Relaxed surfaces of ZnS2H2 (Fdd2)

Miller indices refer to the conventional cell with roughly a = 8.1 Å, b = 8.0 Å, c = 10.5 Å. A slab's termination, or an adsorbate's site, needn't be the most stable one. Unless it was free, the lattice is the bulk crystal's, which may come from another functional.

A (100) slab (12 H, 12 S and 6 Zn atoms), relaxed in r2SCAN:
30
Lattice="6.5852 0 0 -1.6761 6.3684 0 0 0 25.4553" pbc="T T F"
H 4.765 3.548 6.225
H 3.414 0.537 6.977
S 4.11 4.444 6.981
S 2.383 0.825 7.792
Zn 2.818 3.045 8.053
H 4.427 6.206 8.92
S 1.477 3.942 9.713
Zn 1.712 6.281 9.724
S 5.577 0.728 9.79
H 2.432 3.756 10.653
H -0.866 3.646 10.964
S 2.275 0.685 11.635
Zn -1.62 6.286 11.702
S 4.744 3.957 11.844
H 1.101 6.1 12.449
H 1.939 2.915 13.006
S 5.582 0.773 13.612
Zn -0.782 3.102 13.753
S 1.437 3.869 13.82
H -0.028 0.462 14.491
H 3.27 0.572 14.802
S 2.315 0.758 15.742
Zn 2.55 3.097 15.731
S 4.739 3.912 15.665
H 5.265 3.022 16.535
Zn 1.98 6.229 17.402
S 1.545 4.01 17.663
S 4.948 1.259 18.474
H 2.576 3.721 18.479
H 5.603 0.364 19.23
